Relaxed structures: Pm-3m SrTiO3(110) on P-43m Cu3NbSe4(110)

2 cells of SrTiO3(110) on 1 of Cu3NbSe4(110), with [1-10] along [001]; the film is strained by +1.9% and +1.9% in the plane and −1.0% along its normal. The learned potential PET-MAD placed the film on the substrate, for up to three pairs of terminations. DFT then relaxed up to 6 Å on each side of the interface, with the rest of the substrate held and the rest of the film rigid, and the same atoms of each slab alone.

The interface (18 Cu, 6 Nb, 42 O, 24 Se, 14 Sr and 14 Ti atoms), relaxed in r2SCAN+rVV10:
118
Lattice="5.6223 0 0 0 7.9511 0 0 0 57.6" pbc="T T F"
Se 4.296 0.237 7.024
Cu 3.053 2.118 7.518
Cu 0.006 0.035 9.042
Se 1.396 5.998 8.995
Nb 2.812 7.944 8.994
Se 1.383 2.058 9.133
Se 4.225 3.978 11.009
Cu 2.759 5.951 10.991
Se 4.208 7.911 11.008
Cu 2.852 1.959 11.053
Se 1.397 1.975 13.006
Cu 0 3.976 13.006
Nb 2.811 3.976 13.006
Se 1.397 5.976 13.006
Se 4.226 0 14.981
Cu 2.811 1.988 14.993
Se 4.226 3.976 15.006
Cu 2.811 5.963 14.993
Cu 0 0 16.981
Nb 2.811 0 16.981
Se 1.397 2 16.981
Se 1.397 5.951 16.981
Se 4.226 0 18.981
Cu 2.811 1.988 18.969
Se 4.226 3.976 18.956
Cu 2.811 5.963 18.969
Se 1.397 1.975 20.957
Cu 0 3.976 20.957
Nb 2.811 3.976 20.957
Se 1.397 5.976 20.957
Se 4.226 0 22.932
Cu 2.811 1.988 22.945
Cu 2.811 5.963 22.945
Se 4.226 3.976 22.957
Cu 0 0 24.932
Nb 2.811 0 24.932
Se 1.397 2 24.932
Se 1.397 5.951 24.932
Cu 2.873 5.923 26.849
Se 4.229 0.001 26.928
Se 4.211 3.925 26.878
Cu 2.765 1.971 26.964
Se 1.383 6.01 28.724
Cu 0.056 3.987 28.777
Nb 2.849 4.041 28.931
Se 1.468 2.046 28.994
Cu 2.672 6.17 30.682
Se 4.403 4.482 30.792
O 1.974 7.359 32.003
O 1.704 3.584 32.226
Sr 0.531 1.549 33.036
O 3.451 1.57 33.169
Ti 3.122 3.503 33.233
Sr 0.5 5.503 33.249
Ti 3.2 7.487 33.346
O 3.412 5.554 33.48
O 5.015 7.582 34.292
O 5.038 3.489 34.358
O 2.083 7.632 34.731
O 2.153 3.478 34.811
Ti 0.455 3.455 35.889
O 0.518 5.574 35.876
Ti 0.436 7.479 35.921
O 0.482 1.561 35.996
Sr 3.296 1.57 35.982
Sr 3.235 5.478 36.011
O 4.646 3.568 37.209
O 4.629 7.506 37.189
O 1.831 7.511 37.345
O 1.841 3.567 37.381
Sr 0.46 1.554 38.655
O 3.271 1.554 38.655
Ti 3.271 3.542 38.655
Sr 0.46 5.529 38.655
O 3.271 5.529 38.655
Ti 3.271 7.517 38.655
O 1.866 3.542 40.021
O 4.677 3.542 40.021
O 1.866 7.517 40.021
O 4.677 7.517 40.021
O 0.46 1.554 41.386
Sr 3.271 1.554 41.386
Ti 0.46 3.542 41.386
O 0.46 5.529 41.386
Sr 3.271 5.529 41.386
Ti 0.46 7.517 41.386
O 1.866 3.542 42.752
O 4.677 3.542 42.752
O 1.866 7.517 42.752
O 4.677 7.517 42.752
Sr 0.46 1.554 44.118
O 3.271 1.554 44.118
Ti 3.271 3.542 44.118
Sr 0.46 5.529 44.118
O 3.271 5.529 44.118
Ti 3.271 7.517 44.118
O 1.866 3.542 45.484
O 4.677 3.542 45.484
O 1.866 7.517 45.484
O 4.677 7.517 45.484
O 0.474 1.556 46.847
Sr 3.232 1.552 46.816
O 0.474 5.532 46.847
Sr 3.232 5.527 46.816
Ti 0.397 3.537 46.859
Ti 0.397 7.512 46.859
O 2.068 3.542 48.045
O 2.068 7.517 48.045
O 4.915 3.543 48.365
O 4.915 7.518 48.365
Sr 0.392 1.555 49.567
Ti 2.998 3.546 49.585
Sr 0.392 5.531 49.567
Ti 2.998 7.522 49.585
O 3.423 1.553 49.66
O 3.423 5.529 49.66
O 1.607 3.54 50.625
O 1.607 7.516 50.625

The strained slab of Pm-3m SrTiO3(110) alone (42 O, 14 Sr and 14 Ti atoms), relaxed in r2SCAN+rVV10:
70
Lattice="5.6223 0 0 0 7.9511 0 0 0 32" pbc="T T F"
O 1.68 3.58 6.782
O 1.68 7.555 6.782
Sr 0.457 1.588 7.799
O 3.461 1.595 7.773
Ti 3.064 3.578 7.835
Sr 0.456 5.563 7.799
O 3.46 5.57 7.772
Ti 3.064 7.553 7.835
O 4.982 3.584 8.974
O 4.982 7.561 8.974
O 2.126 3.583 9.377
O 2.126 7.559 9.377
O 0.508 1.608 10.524
Ti 0.422 3.54 10.512
O 0.509 5.583 10.524
Ti 0.422 7.515 10.512
Sr 3.26 1.583 10.575
Sr 3.26 5.558 10.575
O 4.645 3.584 11.814
O 4.645 7.56 11.814
O 1.841 3.587 11.964
O 1.841 7.563 11.964
Sr 0.451 1.592 13.258
O 3.262 1.592 13.258
Ti 3.262 3.58 13.258
Sr 0.451 5.568 13.258
O 3.262 5.568 13.258
Ti 3.262 7.555 13.258
O 1.857 3.58 14.623
O 4.668 3.58 14.623
O 1.857 7.555 14.623
O 4.668 7.555 14.623
O 0.451 1.592 15.989
Sr 3.262 1.592 15.989
Ti 0.451 3.58 15.989
O 0.451 5.568 15.989
Sr 3.262 5.568 15.989
Ti 0.451 7.555 15.989
O 1.857 3.58 17.355
O 4.668 3.58 17.355
O 1.857 7.555 17.355
O 4.668 7.555 17.355
Sr 0.451 1.592 18.721
O 3.262 1.592 18.721
Ti 3.262 3.58 18.721
Sr 0.451 5.568 18.721
O 3.262 5.568 18.721
Ti 3.262 7.555 18.721
O 1.857 3.58 20.087
O 4.668 3.58 20.087
O 1.857 7.555 20.087
O 4.668 7.555 20.087
O 0.465 1.595 21.45
Sr 3.223 1.59 21.419
O 0.465 5.57 21.45
Sr 3.223 5.566 21.419
Ti 0.388 3.575 21.462
Ti 0.388 7.551 21.462
O 2.059 3.58 22.648
O 2.059 7.556 22.648
O 4.906 3.581 22.968
O 4.906 7.556 22.968
Sr 0.383 1.594 24.17
Ti 2.989 3.584 24.188
Sr 0.383 5.569 24.17
Ti 2.989 7.56 24.188
O 3.414 1.591 24.263
O 3.414 5.567 24.263
O 1.598 3.579 25.228
O 1.598 7.554 25.228
